Relaxed structures from a DFT study of gaseous InH3(OMe2); name: (dimethyl ether)trihydridoindium

They can include metastable forms and fragments. An ion may have rearranged or come apart. Learned potentials proposed many of the starting structures.

The neutral form of InH3(OMe2) (2 C, 9 H, 1 In and 1 O atoms, singlet), relaxed in ωB97X-D3(BJ):
13
pbc="F F F"
In 0.269 0.945 -1.799
H 1.923 0.568 -2.137
H -0.956 -0.185 -2.295
H -0.21 2.561 -1.41
C -0.939 0.381 1.114
O 0.286 0.153 0.423
C 0.749 -1.19 0.541
H -1.742 -0.256 0.703
H -1.2 1.438 0.971
H -0.811 0.172 2.189
H 1.695 -1.257 -0.011
H 0.919 -1.438 1.602
H 0.017 -1.893 0.107

The cation of InH3(OMe2) (2 C, 9 H, 1 In and 1 O atoms, charge +1, doublet), relaxed in ωB97X-D3(BJ):
13
pbc="F F F"
In 2.39 0.946 1.446
H 3.664 1.253 0.353
H 2.113 0.939 3.131
H 0.318 0.402 0.249
C -1.493 -0.606 0.525
O -0.583 0.243 -0.255
C -0.358 -0.152 -1.651
H -2.478 -0.522 0.051
H -1.511 -0.186 1.538
H -1.125 -1.641 0.519
H 0.028 -1.179 -1.685
H -1.327 -0.065 -2.159
H 0.361 0.567 -2.061

The anion of InH3(OMe2) (2 C, 9 H, 1 In and 1 O atoms, charge -1, doublet), relaxed in ωB97X-D3(BJ):
13
pbc="F F F"
In 0.259 2.053 -1.847
H -1.285 1.635 -1.052
H -0.015 2.779 -3.451
H 1.291 0.599 -1.964
C -0.569 -1.609 0.294
O 0.063 -1.367 1.537
C 0.526 -0.03 1.625
H -0.87 -2.668 0.28
H -1.462 -0.969 0.164
H 0.11 -1.401 -0.553
H 1.246 0.203 0.821
H -0.307 0.692 1.542
H 1.015 0.083 2.605

The neutral form of InH2(OMe2) (2 C, 8 H, 1 In and 1 O atoms, doublet), relaxed in ωB97X-D3(BJ):
12
pbc="F F F"
In -1.788 -1.395 -0.674
H -1.57 -2.149 0.898
H -0.762 -1.873 -2.017
C 0.829 0.631 -0.926
O -0.296 0.412 -0.083
C 0.014 0.555 1.297
H 1.617 -0.099 -0.713
H 1.215 1.645 -0.779
H 0.493 0.507 -1.954
H 0.382 1.567 1.495
H -0.903 0.379 1.856
H 0.769 -0.179 1.6

The cation of InH2(OMe2) (2 C, 8 H, 1 In and 1 O atoms, charge +1, singlet), relaxed in ωB97X-D3(BJ):
12
pbc="F F F"
In -1.529 -1.496 -0.595
H -2.314 -1.717 0.863
H -1.158 -1.675 -2.213
C 0.941 0.551 -0.927
O -0.018 -0.023 -0.007
C 0.122 0.486 1.34
H 1.95 0.315 -0.586
H 0.793 1.631 -0.967
H 0.762 0.111 -1.906
H -0.038 1.566 1.331
H -0.632 0 1.956
H 1.12 0.25 1.711

The anion of InH2(OMe2) (2 C, 8 H, 1 In and 1 O atoms, charge -1, singlet), relaxed in ωB97X-D3(BJ):
12
pbc="F F F"
In -2.483 -0.747 -1.231
H -2.098 1.094 -1.166
H -0.92 -1.132 -2.209
C -0.006 -0.611 1.213
O 1.218 0.093 1.108
C 1.298 0.788 -0.124
H -0.863 0.072 1.153
H -0.012 -1.116 2.181
H -0.101 -1.359 0.414
H 0.498 1.534 -0.211
H 2.273 1.281 -0.153
H 1.196 0.103 -0.974
